Relaxed structures from a DFT study of HI adsorbed on TiN(111), with a full layer of NH in the places of the next N

They can include metastable forms and reference structures, such as a clean host or a free molecule. Learned potentials proposed many of the starting structures, and made any amorphous part.

A slab (H13IN48O12Ti48), relaxed in r2SCAN+rVV10 with the first 48 atoms held:
122
Lattice="10.3475 0 0 -5.1737 8.9612 0 0 0 27" pbc="T T F"
O 1.725 0 5
O 6.898 0 5
O -0.862 1.494 5
O 4.311 1.494 5
O 1.725 2.987 5
O 6.898 2.987 5
O -0.862 4.481 5
O 4.311 4.481 5
O -3.449 5.974 5
O 1.725 5.974 5
O -0.862 7.468 5
O 4.311 7.468 5
Ti 3.449 0 5.95
Ti 8.623 0 5.95
Ti 0.862 1.494 5.95
Ti 6.036 1.494 5.95
Ti -1.725 2.987 5.95
Ti 3.449 2.987 5.95
Ti 0.862 4.481 5.95
Ti 6.036 4.481 5.95
Ti -1.725 5.974 5.95
Ti 3.449 5.974 5.95
Ti -4.311 7.468 5.95
Ti 0.862 7.468 5.95
N 0 0 7.17
N 5.174 0 7.17
N 2.587 1.494 7.17
N 7.761 1.494 7.17
N 0 2.987 7.17
N 5.174 2.987 7.17
N -2.587 4.481 7.17
N 2.587 4.481 7.17
N 0 5.974 7.17
N 5.174 5.974 7.17
N -2.587 7.468 7.17
N 2.587 7.468 7.17
Ti 1.725 0 8.389
Ti 6.898 0 8.389
Ti -0.862 1.494 8.389
Ti 4.311 1.494 8.389
Ti 1.725 2.987 8.389
Ti 6.898 2.987 8.389
Ti -0.862 4.481 8.389
Ti 4.311 4.481 8.389
Ti -3.449 5.974 8.389
Ti 1.725 5.974 8.389
Ti -0.862 7.468 8.389
Ti 4.311 7.468 8.389
N 3.457 0 9.61
N 8.622 0 9.612
N 0.862 1.493 9.61
N 6.038 1.496 9.61
N -1.728 2.992 9.612
N 3.45 2.988 9.61
N 0.861 4.479 9.614
N 6.035 4.484 9.613
N -1.724 5.974 9.61
N 3.447 5.97 9.61
N -4.313 7.468 9.61
N 0.864 7.466 9.61
Ti -0.001 0.001 10.829
Ti 5.195 0 10.836
Ti 2.586 1.493 10.826
Ti 7.764 1.502 10.837
Ti -0.007 2.98 10.839
Ti 5.175 2.99 10.829
Ti -2.589 4.488 10.841
Ti 2.585 4.475 10.841
Ti 0.001 5.973 10.829
Ti 5.166 5.985 10.84
Ti -2.588 7.469 10.826
Ti 2.592 7.46 10.837
N 1.713 0 12.042
N 4.313 1.497 12.042
N 1.723 2.99 12.049
N -0.861 7.465 12.043
N 6.908 0.001 12.056
N -0.86 1.494 12.054
N 6.898 2.985 12.058
N -0.864 4.482 12.056
N 4.31 4.48 12.056
N 1.724 5.976 12.058
N 6.896 5.972 12.051
N 4.315 7.468 12.055
Ti 8.576 0.001 13.216
Ti 3.446 0.005 13.26
Ti 0.882 1.537 13.267
Ti 6.034 1.495 13.302
Ti -1.723 2.991 13.305
Ti 3.446 2.982 13.298
Ti 0.858 4.494 13.297
Ti 6.032 4.476 13.297
Ti -1.729 5.989 13.3
Ti 3.449 5.978 13.305
Ti 6.052 7.432 13.265
Ti 0.859 7.474 13.302
N 5.164 0 14.35
N 2.587 1.493 14.321
N -2.587 7.47 14.321
N 7.772 1.483 14.357
N -0.001 2.992 14.356
N 5.17 2.98 14.36
N 2.585 4.481 14.356
N 7.759 4.481 14.355
N -0.004 5.982 14.361
N 5.174 5.969 14.355
N 2.598 7.479 14.357
N 0.111 0.002 14.552
H 9.629 0.008 15.153
H 2.58 1.357 15.348
H -2.595 7.597 15.349
H -4.338 8.957 15.303
H 7.713 1.48 15.371
H 0.042 2.915 15.368
H 5.129 2.957 15.375
H 2.582 4.432 15.37
H -2.591 4.512 15.371
H -0.044 5.99 15.376
H 5.214 6.031 15.369
H 2.538 7.469 15.371
H -0.158 8.956 15.358
I 2.219 0 17.432

A slab (H13IN48O12Ti48), relaxed in r2SCAN+rVV10 with the first 48 atoms held:
122
Lattice="10.3475 0 0 -5.1737 8.9612 0 0 0 27" pbc="T T F"
O 1.725 0 5
O 6.898 0 5
O -0.862 1.494 5
O 4.311 1.494 5
O 1.725 2.987 5
O 6.898 2.987 5
O -0.862 4.481 5
O 4.311 4.481 5
O -3.449 5.974 5
O 1.725 5.974 5
O -0.862 7.468 5
O 4.311 7.468 5
Ti 3.449 0 5.95
Ti 8.623 0 5.95
Ti 0.862 1.494 5.95
Ti 6.036 1.494 5.95
Ti -1.725 2.987 5.95
Ti 3.449 2.987 5.95
Ti 0.862 4.481 5.95
Ti 6.036 4.481 5.95
Ti -1.725 5.974 5.95
Ti 3.449 5.974 5.95
Ti -4.311 7.468 5.95
Ti 0.862 7.468 5.95
N 0 0 7.17
N 5.174 0 7.17
N 2.587 1.494 7.17
N 7.761 1.494 7.17
N 0 2.987 7.17
N 5.174 2.987 7.17
N -2.587 4.481 7.17
N 2.587 4.481 7.17
N 0 5.974 7.17
N 5.174 5.974 7.17
N -2.587 7.468 7.17
N 2.587 7.468 7.17
Ti 1.725 0 8.389
Ti 6.898 0 8.389
Ti -0.862 1.494 8.389
Ti 4.311 1.494 8.389
Ti 1.725 2.987 8.389
Ti 6.898 2.987 8.389
Ti -0.862 4.481 8.389
Ti 4.311 4.481 8.389
Ti -3.449 5.974 8.389
Ti 1.725 5.974 8.389
Ti -0.862 7.468 8.389
Ti 4.311 7.468 8.389
N 3.45 0.001 9.609
N 8.628 0 9.611
N 0.865 1.493 9.613
N 6.037 1.495 9.612
N -1.722 2.985 9.61
N 3.447 2.992 9.611
N 0.863 4.48 9.61
N 6.033 4.481 9.61
N -1.728 5.968 9.61
N 3.447 5.977 9.613
N -4.312 7.468 9.61
N 0.863 7.469 9.609
Ti 0.008 0 10.841
Ti 5.175 0.003 10.828
Ti 2.599 1.496 10.84
Ti 7.768 1.487 10.836
Ti 0.002 2.986 10.829
Ti 5.165 2.99 10.836
Ti 2.582 4.488 10.842
Ti 7.751 4.465 10.835
Ti 0 5.978 10.827
Ti 5.172 5.975 10.829
Ti -2.584 7.469 10.827
Ti 2.583 7.48 10.84
N -0.861 4.478 12.043
N 6.895 5.974 12.043
N -0.856 7.479 12.043
N 1.723 0.004 12.05
N -0.863 1.496 12.058
N 4.311 1.492 12.056
N 1.724 2.99 12.056
N 6.894 2.98 12.054
N 4.314 4.481 12.058
N 1.728 5.976 12.051
N 4.313 7.469 12.056
N 1.724 8.96 12.055
Ti 6.065 1.54 13.216
Ti 3.408 0.006 13.266
Ti 8.625 0.006 13.306
Ti 0.861 1.507 13.296
Ti -1.72 2.998 13.302
Ti 3.453 2.991 13.306
Ti 0.859 4.495 13.3
Ti 6.043 4.49 13.301
Ti -1.72 5.983 13.26
Ti 3.462 5.98 13.297
Ti 0.889 7.437 13.266
Ti -4.297 7.472 13.3
N -2.582 4.49 14.35
N -0.001 5.975 14.322
N -2.587 7.466 14.322
N 0 0.003 14.356
N 2.583 1.497 14.355
N 7.746 1.491 14.356
N -0.004 2.995 14.361
N 5.18 2.972 14.357
N 2.59 4.482 14.356
N 5.182 5.974 14.361
N 2.591 7.467 14.355
N -0.06 8.865 14.553
H 5.509 0.638 15.148
H -0.119 6.038 15.349
H -2.47 7.397 15.349
H -0.405 8.233 15.308
H 2.617 1.416 15.368
H 7.772 1.532 15.371
H -0.004 3.025 15.377
H 5.203 3.023 15.371
H 2.549 4.493 15.371
H -2.516 4.604 15.36
H 5.209 5.989 15.377
H 2.504 7.456 15.368
H -5.144 8.935 15.371
I -1.109 7.032 17.435

A slab (H13IN48O12Ti48), relaxed in r2SCAN+rVV10 with the first 48 atoms held:
122
Lattice="10.3475 0 0 -5.1737 8.9612 0 0 0 27" pbc="T T F"
O 1.725 0 5
O 6.898 0 5
O -0.862 1.494 5
O 4.311 1.494 5
O 1.725 2.987 5
O 6.898 2.987 5
O -0.862 4.481 5
O 4.311 4.481 5
O -3.449 5.974 5
O 1.725 5.974 5
O -0.862 7.468 5
O 4.311 7.468 5
Ti 3.449 0 5.95
Ti 8.623 0 5.95
Ti 0.862 1.494 5.95
Ti 6.036 1.494 5.95
Ti -1.725 2.987 5.95
Ti 3.449 2.987 5.95
Ti 0.862 4.481 5.95
Ti 6.036 4.481 5.95
Ti -1.725 5.974 5.95
Ti 3.449 5.974 5.95
Ti -4.311 7.468 5.95
Ti 0.862 7.468 5.95
N 0 0 7.17
N 5.174 0 7.17
N 2.587 1.494 7.17
N 7.761 1.494 7.17
N 0 2.987 7.17
N 5.174 2.987 7.17
N -2.587 4.481 7.17
N 2.587 4.481 7.17
N 0 5.974 7.17
N 5.174 5.974 7.17
N -2.587 7.468 7.17
N 2.587 7.468 7.17
Ti 1.725 0 8.389
Ti 6.898 0 8.389
Ti -0.862 1.494 8.389
Ti 4.311 1.494 8.389
Ti 1.725 2.987 8.389
Ti 6.898 2.987 8.389
Ti -0.862 4.481 8.389
Ti 4.311 4.481 8.389
Ti -3.449 5.974 8.389
Ti 1.725 5.974 8.389
Ti -0.862 7.468 8.389
Ti 4.311 7.468 8.389
N 3.449 -0.001 9.61
N 8.622 0 9.61
N 0.858 1.501 9.61
N 6.035 1.491 9.614
N 3.449 2.989 9.61
N 8.62 2.988 9.61
N 0.863 4.483 9.61
N 6.034 4.477 9.61
N -1.724 5.973 9.612
N 3.453 5.975 9.613
N -4.31 7.467 9.61
N 0.868 7.468 9.612
Ti 0.002 0 10.826
Ti 2.587 1.493 10.826
Ti 7.759 1.494 10.829
Ti -0.011 3.006 10.836
Ti 5.17 2.983 10.841
Ti 2.588 4.484 10.829
Ti 7.752 4.481 10.837
Ti 0.006 5.981 10.836
Ti 5.187 5.972 10.84
Ti -2.585 7.468 10.829
Ti 2.594 7.47 10.841
Ti -0.003 8.952 10.839
N 4.315 1.494 12.05
N 9.482 1.494 12.043
N 1.726 2.99 12.042
N -3.443 8.951 12.042
N 6.9 0 12.056
N 6.9 2.987 12.058
N -0.867 4.49 12.055
N 4.311 4.479 12.055
N -3.451 5.978 12.056
N 1.723 5.973 12.058
N -0.864 7.471 12.055
N 4.311 7.465 12.051
Ti -1.7 5.933 13.216
Ti 3.477 0.039 13.268
Ti 8.637 0.004 13.3
Ti 0.868 1.493 13.26
Ti 6.049 1.496 13.296
Ti -1.718 2.987 13.302
Ti 3.446 2.982 13.298
Ti 0.865 4.48 13.302
Ti 6.039 4.483 13.305
Ti 3.447 5.968 13.296
Ti 0.864 7.471 13.305
Ti 5.996 7.465 13.266
N 0.001 0.001 14.321
N 2.586 1.494 14.321
N 0.005 2.979 14.35
N 5.178 0.002 14.356
N 7.769 1.494 14.361
N 5.175 2.986 14.356
N -2.583 4.496 14.357
N 2.582 4.474 14.36
N -0.016 5.979 14.357
N 5.169 5.972 14.355
N 2.588 7.466 14.355
N -2.642 7.566 14.554
H -2.224 6.848 15.154
H 0.114 0.058 15.349
H 2.47 1.42 15.348
H -3.009 8.19 15.304
H 5.091 0 15.368
H 7.796 1.463 15.376
H 0.073 2.847 15.358
H 5.135 2.959 15.37
H -2.561 4.437 15.371
H 2.583 4.427 15.375
H 0.012 5.924 15.371
H 5.203 6.037 15.369
H 2.615 7.48 15.371
I 1.469 0.436 17.432

A slab (H13IN48O12Ti48), relaxed in rev-vdW-DF2 with the first 48 atoms held:
122
Lattice="10.362 0 0 -5.181 8.9737 0 0 0 27.0378" pbc="T T F"
O 1.727 0 5.007
O 6.908 0 5.007
O -0.863 1.496 5.007
O 4.317 1.496 5.007
O 1.727 2.991 5.007
O 6.908 2.991 5.007
O -0.863 4.487 5.007
O 4.317 4.487 5.007
O -3.454 5.982 5.007
O 1.727 5.982 5.007
O -0.863 7.479 5.007
O 4.317 7.479 5.007
Ti 3.454 0 5.958
Ti 8.635 0 5.958
Ti 0.863 1.496 5.958
Ti 6.045 1.496 5.958
Ti -1.727 2.991 5.958
Ti 3.454 2.991 5.958
Ti 0.863 4.487 5.958
Ti 6.045 4.487 5.958
Ti -1.727 5.982 5.958
Ti 3.454 5.982 5.958
Ti -4.317 7.479 5.958
Ti 0.863 7.479 5.958
N 0 0 7.18
N 5.181 0 7.18
N 2.591 1.496 7.18
N 7.772 1.496 7.18
N 0 2.991 7.18
N 5.181 2.991 7.18
N -2.591 4.487 7.18
N 2.591 4.487 7.18
N 0 5.982 7.18
N 5.181 5.982 7.18
N -2.591 7.479 7.18
N 2.591 7.479 7.18
Ti 1.727 0 8.401
Ti 6.908 0 8.401
Ti -0.863 1.496 8.401
Ti 4.317 1.496 8.401
Ti 1.727 2.991 8.401
Ti 6.908 2.991 8.401
Ti -0.863 4.487 8.401
Ti 4.317 4.487 8.401
Ti -3.454 5.982 8.401
Ti 1.727 5.982 8.401
Ti -0.863 7.479 8.401
Ti 4.317 7.479 8.401
N 3.453 0 9.625
N 8.636 0 9.624
N 0.864 1.495 9.625
N 6.045 1.496 9.623
N -1.727 2.992 9.622
N 3.454 2.991 9.623
N 0.864 4.488 9.623
N 6.044 4.489 9.624
N -1.728 5.984 9.624
N 3.455 5.983 9.624
N -4.317 7.479 9.625
N 0.864 7.479 9.623
Ti 5.185 0.001 10.847
Ti 7.772 1.5 10.847
Ti -0.002 2.995 10.847
Ti 5.179 2.991 10.847
Ti 2.591 4.485 10.847
Ti 0.003 5.985 10.847
Ti 2.592 1.498 10.852
Ti -2.589 4.488 10.851
Ti 5.184 5.987 10.857
Ti -2.593 7.479 10.856
Ti 2.591 7.48 10.851
Ti -5.179 8.972 10.856
N 6.906 0.001 12.065
N -0.865 1.498 12.063
N 4.318 1.498 12.066
N 1.728 2.993 12.066
N 6.909 2.99 12.065
N -0.862 4.486 12.066
N 4.317 4.486 12.063
N -3.456 5.988 12.074
N 1.725 5.983 12.065
N -0.861 7.479 12.063
N 4.323 7.479 12.074
N -3.456 8.97 12.075
Ti 3.454 0.011 13.29
Ti 0.872 1.502 13.29
Ti 6.046 1.499 13.296
Ti -1.722 2.988 13.305
Ti 3.459 3.001 13.306
Ti 0.865 4.49 13.296
Ti 6.053 4.487 13.289
Ti -1.726 5.978 13.289
Ti 3.45 5.99 13.289
Ti -4.316 7.481 13.348
Ti 0.857 7.481 13.305
Ti 3.449 8.972 13.289
N -0.005 0.011 14.388
N 5.178 0.001 14.381
N 2.594 1.501 14.377
N 7.774 1.493 14.381
N 0.002 2.989 14.381
N 5.183 2.995 14.381
N -2.588 4.483 14.377
N 2.593 4.491 14.381
N -0.004 5.984 14.381
N 5.175 5.973 14.388
N -2.579 7.479 14.388
N 2.586 7.479 14.377
H 5.176 0.003 15.405
H 10.259 0.16 15.396
H 2.581 1.48 15.401
H 7.759 1.483 15.405
H 0.005 2.988 15.405
H 5.187 2.981 15.405
H 2.579 4.487 15.405
H 7.762 4.489 15.401
H 5.08 5.808 15.394
H -0.005 5.966 15.405
H -2.401 7.47 15.396
H 2.597 7.471 15.401
H 6.039 7.468 16.082
I 6.037 7.468 17.748

A slab (H13IN48O12Ti48), relaxed in vdW-DF2 with the first 48 atoms held:
122
Lattice="10.6041 0 0 -5.3021 9.1834 0 0 0 27.6696" pbc="T T F"
O 1.768 0 5.124
O 7.069 0 5.124
O -0.883 1.531 5.124
O 4.418 1.531 5.124
O 1.768 3.061 5.124
O 7.069 3.061 5.124
O -0.883 4.592 5.124
O 4.418 4.592 5.124
O -3.535 6.122 5.124
O 1.768 6.122 5.124
O -0.883 7.653 5.124
O 4.418 7.653 5.124
Ti 3.534 0 6.098
Ti 8.837 0 6.098
Ti 0.883 1.531 6.098
Ti 6.186 1.531 6.098
Ti -1.768 3.061 6.098
Ti 3.534 3.061 6.098
Ti 0.883 4.592 6.098
Ti 6.186 4.592 6.098
Ti -1.768 6.122 6.098
Ti 3.534 6.122 6.098
Ti -4.418 7.653 6.098
Ti 0.883 7.653 6.098
N 0 0 7.348
N 5.302 0 7.348
N 2.651 1.531 7.348
N 7.953 1.531 7.348
N 0 3.061 7.348
N 5.302 3.061 7.348
N -2.651 4.592 7.348
N 2.651 4.592 7.348
N 0 6.122 7.348
N 5.302 6.122 7.348
N -2.651 7.653 7.348
N 2.651 7.653 7.348
Ti 1.768 0 8.597
Ti 7.069 0 8.597
Ti -0.883 1.531 8.597
Ti 4.418 1.531 8.597
Ti 1.768 3.061 8.597
Ti 7.069 3.061 8.597
Ti -0.883 4.592 8.597
Ti 4.418 4.592 8.597
Ti -3.535 6.122 8.597
Ti 1.768 6.122 8.597
Ti -0.883 7.653 8.597
Ti 4.418 7.653 8.597
N 3.534 0 9.848
N 8.838 0 9.848
N 0.884 1.53 9.848
N 6.186 1.531 9.847
N -1.767 3.062 9.846
N 3.535 3.061 9.846
N 0.884 4.592 9.847
N 6.186 4.593 9.848
N -1.768 6.123 9.848
N 3.536 6.123 9.848
N -4.418 7.653 9.849
N 0.884 7.653 9.846
Ti 5.306 0 11.1
Ti 2.652 1.533 11.104
Ti 7.954 1.535 11.1
Ti -0.002 3.064 11.1
Ti 5.3 3.061 11.1
Ti -2.65 4.591 11.103
Ti 2.651 4.59 11.1
Ti 0.003 6.125 11.1
Ti 5.304 6.127 11.109
Ti -2.654 7.654 11.108
Ti 2.65 7.654 11.103
Ti -5.3 9.182 11.108
N 7.068 0 12.345
N -0.885 1.533 12.343
N 4.419 1.532 12.345
N 1.768 3.062 12.345
N 7.07 3.06 12.344
N -0.883 4.591 12.345
N 4.417 4.59 12.343
N 1.766 6.122 12.344
N -0.881 7.653 12.343
N -3.536 6.125 12.352
N 4.422 7.653 12.352
N -3.536 9.181 12.352
Ti 3.535 0.009 13.606
Ti 0.891 1.535 13.606
Ti 6.187 1.533 13.612
Ti -1.762 3.058 13.621
Ti 3.54 3.07 13.622
Ti 0.885 4.594 13.612
Ti 6.193 4.593 13.606
Ti -1.767 6.119 13.606
Ti 3.532 6.129 13.606
Ti 0.878 7.656 13.621
Ti 3.531 9.182 13.605
Ti -4.417 7.656 13.653
N -0.004 0.008 14.698
N 5.3 0 14.694
N 2.653 1.534 14.692
N 7.954 1.529 14.694
N 0.001 3.059 14.694
N 5.303 3.063 14.694
N -2.649 4.589 14.692
N 2.652 4.593 14.694
N -0.002 6.123 14.694
N 5.298 6.115 14.699
N -2.642 7.653 14.699
N 2.647 7.653 14.692
H 5.296 0.003 15.714
H 10.536 0.107 15.71
H 2.647 1.524 15.711
H 7.946 1.52 15.714
H 0.005 3.058 15.714
H 5.308 3.055 15.714
H 2.643 4.594 15.714
H 7.949 4.59 15.711
H 5.235 6.006 15.71
H -0.005 6.11 15.714
H -2.524 7.648 15.71
H 2.651 7.649 15.711
H 6.184 7.653 16.752
I -4.421 7.66 18.399

A slab (H13IN48O12Ti48), relaxed in rev-vdW-DF2 with the first 48 atoms held:
122
Lattice="10.362 0 0 -5.181 8.9737 0 0 0 27.0378" pbc="T T F"
O 1.727 0 5.007
O 6.908 0 5.007
O -0.863 1.496 5.007
O 4.317 1.496 5.007
O 1.727 2.991 5.007
O 6.908 2.991 5.007
O -0.863 4.487 5.007
O 4.317 4.487 5.007
O -3.454 5.982 5.007
O 1.727 5.982 5.007
O -0.863 7.479 5.007
O 4.317 7.479 5.007
Ti 3.454 0 5.958
Ti 8.635 0 5.958
Ti 0.863 1.496 5.958
Ti 6.045 1.496 5.958
Ti -1.727 2.991 5.958
Ti 3.454 2.991 5.958
Ti 0.863 4.487 5.958
Ti 6.045 4.487 5.958
Ti -1.727 5.982 5.958
Ti 3.454 5.982 5.958
Ti -4.317 7.479 5.958
Ti 0.863 7.479 5.958
N 0 0 7.18
N 5.181 0 7.18
N 2.591 1.496 7.18
N 7.772 1.496 7.18
N 0 2.991 7.18
N 5.181 2.991 7.18
N -2.591 4.487 7.18
N 2.591 4.487 7.18
N 0 5.982 7.18
N 5.181 5.982 7.18
N -2.591 7.479 7.18
N 2.591 7.479 7.18
Ti 1.727 0 8.401
Ti 6.908 0 8.401
Ti -0.863 1.496 8.401
Ti 4.317 1.496 8.401
Ti 1.727 2.991 8.401
Ti 6.908 2.991 8.401
Ti -0.863 4.487 8.401
Ti 4.317 4.487 8.401
Ti -3.454 5.982 8.401
Ti 1.727 5.982 8.401
Ti -0.863 7.479 8.401
Ti 4.317 7.479 8.401
N 3.462 0 9.623
N 8.634 0.001 9.625
N 0.863 1.496 9.623
N 6.046 1.498 9.623
N -1.729 2.996 9.625
N 3.455 2.993 9.623
N 0.863 4.485 9.627
N 6.044 4.491 9.626
N -1.726 5.982 9.623
N 3.452 5.979 9.624
N -4.319 7.479 9.623
N 0.866 7.476 9.623
Ti -0.001 0.002 10.847
Ti 2.59 1.496 10.842
Ti 5.184 2.994 10.845
Ti 0.002 5.982 10.845
Ti -2.591 7.48 10.842
Ti 5.203 0.001 10.851
Ti 7.775 1.506 10.851
Ti -0.006 2.985 10.855
Ti -2.592 4.494 10.857
Ti 2.589 4.483 10.856
Ti 5.174 5.993 10.856
Ti 2.595 7.47 10.851
N 1.715 0.001 12.058
N 6.919 0.001 12.071
N -0.861 1.496 12.072
N 4.32 1.499 12.057
N 1.725 2.995 12.066
N 6.908 2.99 12.074
N -0.865 4.489 12.071
N 4.316 4.486 12.071
N 1.727 5.985 12.073
N 6.906 5.98 12.066
N -0.861 7.476 12.058
N 4.321 7.48 12.072
Ti 8.585 0.001 13.235
Ti 3.45 0.004 13.269
Ti 0.885 1.538 13.286
Ti 6.039 1.497 13.315
Ti -1.726 2.993 13.318
Ti 3.45 2.986 13.312
Ti 0.86 4.499 13.31
Ti 6.041 4.482 13.31
Ti -1.731 5.995 13.313
Ti 3.454 5.987 13.318
Ti -4.298 7.443 13.285
Ti 0.857 7.483 13.315
N 2.592 1.495 14.347
N -2.589 7.48 14.347
N 5.17 0 14.375
N 7.783 1.484 14.383
N 0 2.997 14.382
N 5.178 2.984 14.387
N 2.589 4.489 14.382
N 7.77 4.486 14.382
N -0.004 5.991 14.387
N 5.182 5.978 14.382
N 2.602 7.491 14.384
N 0.12 0.001 14.584
H 9.634 0.001 15.177
H -4.338 8.972 15.349
H 2.594 1.36 15.385
H 7.716 1.484 15.406
H 0.038 2.928 15.404
H 5.139 2.964 15.411
H 2.588 4.443 15.406
H -2.593 4.517 15.406
H -0.043 5.999 15.412
H 5.219 6.034 15.405
H 2.532 7.479 15.406
H -2.59 7.605 15.386
H -0.159 8.969 15.393
I -2.91 8.97 17.461

A slab (H13IN48O12Ti48), relaxed in vdW-DF2 with the first 48 atoms held:
122
Lattice="10.6041 0 0 -5.3021 9.1834 0 0 0 27.6696" pbc="T T F"
O 1.768 0 5.124
O 7.069 0 5.124
O -0.883 1.531 5.124
O 4.418 1.531 5.124
O 1.768 3.061 5.124
O 7.069 3.061 5.124
O -0.883 4.592 5.124
O 4.418 4.592 5.124
O -3.535 6.122 5.124
O 1.768 6.122 5.124
O -0.883 7.653 5.124
O 4.418 7.653 5.124
Ti 3.534 0 6.098
Ti 8.837 0 6.098
Ti 0.883 1.531 6.098
Ti 6.186 1.531 6.098
Ti -1.768 3.061 6.098
Ti 3.534 3.061 6.098
Ti 0.883 4.592 6.098
Ti 6.186 4.592 6.098
Ti -1.768 6.122 6.098
Ti 3.534 6.122 6.098
Ti -4.418 7.653 6.098
Ti 0.883 7.653 6.098
N 0 0 7.348
N 5.302 0 7.348
N 2.651 1.531 7.348
N 7.953 1.531 7.348
N 0 3.061 7.348
N 5.302 3.061 7.348
N -2.651 4.592 7.348
N 2.651 4.592 7.348
N 0 6.122 7.348
N 5.302 6.122 7.348
N -2.651 7.653 7.348
N 2.651 7.653 7.348
Ti 1.768 0 8.597
Ti 7.069 0 8.597
Ti -0.883 1.531 8.597
Ti 4.418 1.531 8.597
Ti 1.768 3.061 8.597
Ti 7.069 3.061 8.597
Ti -0.883 4.592 8.597
Ti 4.418 4.592 8.597
Ti -3.535 6.122 8.597
Ti 1.768 6.122 8.597
Ti -0.883 7.653 8.597
Ti 4.418 7.653 8.597
N 3.544 0 9.847
N 8.837 0 9.85
N 0.883 1.53 9.848
N 6.187 1.534 9.845
N -1.77 3.067 9.848
N 3.536 3.062 9.847
N -1.766 6.122 9.847
N 3.533 6.117 9.847
N -4.419 7.654 9.848
N 0.886 7.65 9.845
N 0.882 4.589 9.851
N 6.184 4.596 9.851
Ti 0.004 0.002 11.101
Ti 5.334 0.001 11.104
Ti 2.65 1.532 11.093
Ti 7.958 1.55 11.098
Ti -0.009 3.048 11.111
Ti 5.304 3.062 11.096
Ti -2.651 4.602 11.111
Ti 2.651 4.585 11.111
Ti 0.002 6.124 11.097
Ti 5.292 6.138 11.112
Ti 2.656 7.636 11.098
Ti -2.652 7.653 11.093
N 1.753 0 12.34
N 7.079 0.001 12.345
N 4.422 1.535 12.335
N 1.764 3.062 12.346
N -0.885 4.591 12.349
N 4.416 4.592 12.349
N 7.066 6.122 12.347
N -0.88 7.649 12.335
N -0.88 1.527 12.355
N 7.069 3.058 12.353
N 1.767 6.125 12.353
N 4.423 7.657 12.356
Ti 8.756 0.001 13.514
Ti 3.534 0.004 13.571
Ti 6.173 1.538 13.641
Ti 0.911 1.577 13.611
Ti 3.529 3.059 13.63
Ti 8.835 3.059 13.641
Ti 0.878 4.603 13.619
Ti 6.181 4.588 13.619
Ti -1.773 6.133 13.632
Ti 3.532 6.13 13.641
Ti -4.392 7.613 13.61
Ti 0.869 7.652 13.64
N 5.29 0 14.686
N 2.659 1.533 14.657
N 7.961 1.518 14.693
N -0.002 3.066 14.696
N 5.296 3.055 14.702
N 2.65 4.593 14.695
N 7.952 4.59 14.695
N -0.006 6.128 14.703
N 5.3 6.117 14.696
N -2.643 7.651 14.657
N 2.659 7.665 14.694
N 0.163 0 14.944
H 4.61 9.179 15.51
H 0.87 0.001 15.701
H 2.687 1.421 15.687
H 7.917 1.496 15.713
H 0.028 3.019 15.716
H 5.268 3.042 15.722
H -2.657 4.617 15.715
H 2.644 4.558 15.715
H -0.034 6.133 15.723
H 5.33 6.156 15.716
H 2.611 7.68 15.713
H -2.617 7.758 15.688
H -0.147 9.18 15.702
I -2.72 9.181 17.879
